Relaxed structures: F-43m YNiBi(110) on P21/c LaTaO4(001)

3 cells of YNiBi(110) on 2 of LaTaO4(001), with [1-1-2] along [100]; the film is strained by −0.1% and −3.2% in the plane and +1.2% along its normal. The learned potential PET-MAD placed the film on the substrate, for up to three pairs of terminations. DFT then relaxed up to 6 Å on each side of the interface, with the rest of the substrate held and the rest of the film rigid, and the same atoms of each slab alone.

The interface (30 Bi, 20 La, 30 Ni, 80 O, 20 Ta and 30 Y atoms), relaxed in r2SCAN+rVV10:
210
Lattice="0 7.6174 0 -11.1223 0 0 0 0 56" pbc="T T F"
O -6.449 6.213 7.393
O -0.887 6.213 7.393
La -9.896 5.047 7.771
La -4.335 5.047 7.771
O -8.465 2.759 7.953
O -2.904 2.759 7.953
O -10.964 3.07 8.252
O -5.403 3.07 8.252
O -8.87 7.516 8.33
O -3.309 7.516 8.33
Ta -9.726 1.602 8.686
Ta -4.165 1.602 8.686
Ta -7.003 6.748 9.069
Ta -1.442 6.748 9.069
O -5.987 0.768 9.194
O -0.425 0.768 9.194
O -8.31 5.225 9.459
O -2.748 5.225 9.459
O -5.607 5.518 9.713
O -0.045 5.518 9.713
La -7.034 3.267 9.944
La -1.473 3.267 9.944
O -9.133 1.871 10.424
O -3.572 1.871 10.424
O -7.384 7.113 11.208
O -1.823 7.113 11.208
La -9.579 5.932 11.51
La -4.018 5.932 11.51
O -11.07 3.439 11.797
O -5.509 3.439 11.797
O -8.445 3.899 12.062
O -2.884 3.899 12.062
O -10.614 0.638 12.392
O -5.053 0.638 12.392
Ta -9.642 2.319 12.377
Ta -4.081 2.319 12.377
O -7.871 1.579 13
O -2.31 1.579 13
Ta -6.863 7.521 13.071
Ta -1.301 7.521 13.071
O -5.653 5.933 13.314
O -0.092 5.933 13.314
O -8.286 6.33 13.553
O -2.725 6.33 13.553
La -6.833 3.959 13.865
La -1.271 3.959 13.865
O -10.201 2.684 14.203
O -4.64 2.684 14.203
O -6.482 0.298 14.996
O -0.921 0.298 14.996
La -9.851 6.64 15.334
La -4.29 6.64 15.334
O -8.397 4.269 15.646
O -2.836 4.269 15.646
O -11.03 4.666 15.885
O -5.469 4.666 15.885
Ta -9.821 3.078 16.128
Ta -4.26 3.078 16.128
O -8.813 1.403 16.199
O -3.252 1.403 16.199
O -6.032 2.352 16.823
O -0.471 2.352 16.823
Ta -7.04 0.676 16.893
Ta -1.479 0.676 16.893
O -8.25 6.706 17.136
O -2.689 6.706 17.136
O -5.617 7.103 17.376
O -0.056 7.103 17.376
La -7.07 4.732 17.687
La -1.509 4.732 17.687
O -9.263 3.456 18.025
O -3.702 3.456 18.025
O -7.421 1.071 18.818
O -1.86 1.071 18.818
La -9.613 7.413 19.156
La -4.052 7.413 19.156
O -11.067 5.042 19.468
O -5.506 5.042 19.468
O -8.434 5.439 19.707
O -2.873 5.439 19.707
O -10.651 2.175 20.021
O -5.09 2.175 20.021
Ta -9.643 3.851 19.951
Ta -4.082 3.851 19.951
O -7.857 3.132 20.536
Ta -6.877 1.43 20.69
Ta -1.301 1.435 20.695
O -2.272 3.12 20.681
O -5.677 7.47 20.92
O -0.106 7.47 21.003
O -2.74 0.315 21.198
O -8.281 0.235 21.266
La -6.838 5.481 21.509
La -1.298 5.478 21.529
O -10.183 4.295 21.841
O -4.547 4.265 21.854
O -6.406 1.982 22.512
O -0.855 1.805 22.739
La -4.32 0.613 23.028
La -9.85 0.35 23.113
O -8.836 2.671 23.165
O -2.844 6.009 23.263
O -5.557 6.267 23.401
O -8.382 5.698 23.562
O -11.02 5.952 23.623
Ta -9.688 4.304 23.753
Ta -4.279 4.748 23.827
O -2.904 3.373 24.075
Ta -7.162 2.274 24.304
O -5.859 3.803 24.39
Ta -1.429 2.157 24.532
O -2.671 0.751 24.744
O -8.268 0.714 24.784
O -5.787 1.063 24.844
O -0.077 3.645 24.76
La -1.532 6.24 25.236
La -6.895 6.552 25.315
O -0.187 0.879 25.384
O -8.244 3.575 25.422
O -4.072 5.59 25.593
Y -0.109 0.972 27.602
Bi -2.168 3.348 27.629
Y -7.791 3.386 27.604
Bi -9.553 5.966 27.675
Y -4.022 5.897 27.756
Ni -1.181 5.932 27.844
Bi -5.807 0.866 27.854
Ni -8.529 0.814 27.974
Ni -4.937 3.38 27.953
Bi -9.566 2.187 30.046
Ni -1.177 2.166 30.01
Ni -8.639 4.68 30.049
Bi -5.913 4.712 30.032
Y -0.295 4.726 30.009
Bi -2.149 7.294 29.995
Y -3.99 2.211 30.072
Ni -4.899 7.229 30.14
Y -7.711 7.262 30.109
Y -0.282 0.907 32.327
Y -7.697 3.446 32.342
Bi -2.129 3.429 32.335
Bi -9.569 5.957 32.345
Y -3.98 5.978 32.34
Ni -1.209 5.978 32.334
Ni -8.645 0.908 32.368
Bi -5.841 0.889 32.369
Ni -4.93 3.445 32.362
Bi -9.564 2.167 34.638
Y -3.992 2.19 34.638
Ni -1.216 2.177 34.639
Ni -8.63 4.716 34.639
Bi -5.857 4.706 34.638
Y -0.284 4.729 34.638
Bi -2.149 7.245 34.638
Y -7.699 7.269 34.638
Ni -4.923 7.255 34.639
Ni -8.63 0.907 36.939
Bi -5.857 0.897 36.937
Y -0.284 0.921 36.938
Ni -4.923 3.446 36.939
Bi -2.149 3.437 36.937
Y -7.699 3.46 36.938
Bi -9.564 5.976 36.937
Y -3.992 5.999 36.938
Ni -1.216 5.986 36.939
Bi -9.564 2.167 39.237
Y -3.992 2.19 39.238
Ni -1.216 2.177 39.239
Ni -8.63 4.716 39.239
Bi -5.857 4.706 39.237
Y -0.284 4.729 39.238
Bi -2.149 7.245 39.237
Y -7.699 7.269 39.238
Ni -4.923 7.255 39.239
Ni -8.63 0.907 41.538
Bi -5.857 0.897 41.537
Y -0.284 0.921 41.537
Ni -4.923 3.446 41.538
Bi -2.149 3.437 41.537
Y -7.699 3.46 41.537
Bi -9.564 5.976 41.537
Y -3.992 5.999 41.537
Ni -1.216 5.986 41.538
Bi -9.564 2.167 43.837
Y -3.992 2.19 43.837
Ni -1.216 2.177 43.838
Ni -8.63 4.716 43.838
Bi -5.857 4.706 43.837
Y -0.284 4.729 43.837
Bi -2.149 7.245 43.837
Y -7.699 7.269 43.837
Ni -4.923 7.255 43.838
Bi -5.864 0.911 46.128
Bi -2.156 3.45 46.128
Bi -9.571 5.989 46.128
Ni -8.633 0.903 46.159
Y -0.282 0.921 46.155
Ni -4.926 3.442 46.159
Y -7.697 3.46 46.155
Y -3.99 5.999 46.155
Ni -1.218 5.981 46.159
Ni -1.17 2.108 48.246
Ni -8.585 4.647 48.246
Ni -4.877 7.186 48.246
Y -3.988 2.189 48.399
Y -0.281 4.729 48.399
Y -7.695 7.268 48.399
Bi -9.594 2.176 48.575
Bi -5.887 4.715 48.575
Bi -2.179 7.255 48.575

The strained slab of F-43m YNiBi(110) alone (30 Bi, 30 Ni and 30 Y atoms), relaxed in r2SCAN+rVV10:
90
Lattice="0 7.6174 0 -11.1223 0 0 0 0 34.56" pbc="T T F"
Bi -5.829 0.807 6.761
Bi -2.121 3.346 6.761
Bi -9.536 5.885 6.761
Y -0.244 0.83 7.009
Y -7.659 3.369 7.009
Y -3.951 5.909 7.009
Ni -8.588 0.804 7.144
Ni -4.881 3.343 7.144
Ni -1.174 5.882 7.144
Bi -9.555 2.143 9.249
Ni -1.161 2.098 9.23
Y -3.971 2.158 9.209
Ni -8.575 4.638 9.23
Bi -5.847 4.683 9.249
Y -0.264 4.697 9.209
Y -7.679 7.236 9.209
Ni -4.868 7.177 9.23
Bi -2.14 7.222 9.249
Ni -8.611 0.864 11.54
Bi -5.825 0.85 11.523
Y -0.258 0.868 11.537
Y -7.673 3.408 11.537
Ni -4.903 3.403 11.54
Bi -2.118 3.389 11.523
Bi -9.533 5.928 11.523
Y -3.966 5.947 11.537
Ni -1.196 5.942 11.54
Bi -9.539 2.126 13.825
Y -3.966 2.149 13.826
Ni -1.19 2.136 13.827
Ni -8.605 4.675 13.827
Bi -5.831 4.665 13.825
Y -0.259 4.688 13.826
Y -7.674 7.227 13.826
Ni -4.898 7.214 13.827
Bi -2.124 7.204 13.825
Ni -8.605 0.866 16.126
Bi -5.831 0.856 16.125
Y -0.259 0.879 16.126
Y -7.674 3.419 16.126
Ni -4.898 3.405 16.126
Bi -2.124 3.395 16.125
Bi -9.539 5.934 16.125
Ni -1.19 5.944 16.126
Y -3.966 5.958 16.126
Bi -9.539 2.126 18.425
Y -3.966 2.149 18.425
Ni -1.19 2.136 18.426
Ni -8.605 4.675 18.426
Bi -5.831 4.665 18.425
Y -0.259 4.688 18.425
Y -7.674 7.227 18.425
Ni -4.898 7.214 18.426
Bi -2.124 7.204 18.425
Ni -8.605 0.866 20.726
Bi -5.831 0.856 20.725
Y -0.259 0.879 20.725
Y -7.674 3.419 20.725
Ni -4.898 3.405 20.726
Bi -2.124 3.395 20.725
Bi -9.539 5.934 20.725
Ni -1.19 5.944 20.726
Y -3.966 5.958 20.725
Bi -9.539 2.126 23.025
Y -3.966 2.149 23.025
Ni -1.19 2.136 23.026
Ni -8.605 4.675 23.026
Bi -5.831 4.665 23.025
Y -0.259 4.688 23.025
Y -7.674 7.227 23.025
Ni -4.898 7.214 23.026
Bi -2.124 7.204 23.025
Ni -8.608 0.862 25.347
Bi -5.839 0.87 25.316
Y -0.257 0.88 25.342
Y -7.672 3.419 25.342
Ni -4.901 3.401 25.347
Bi -2.131 3.409 25.316
Bi -9.546 5.948 25.316
Ni -1.193 5.94 25.347
Y -3.965 5.958 25.342
Ni -1.145 2.067 27.433
Ni -8.559 4.606 27.433
Ni -4.852 7.145 27.433
Y -3.963 2.148 27.587
Y -0.255 4.687 27.587
Y -7.67 7.226 27.587
Bi -9.569 2.135 27.763
Bi -5.861 4.674 27.763
Bi -2.154 7.213 27.763
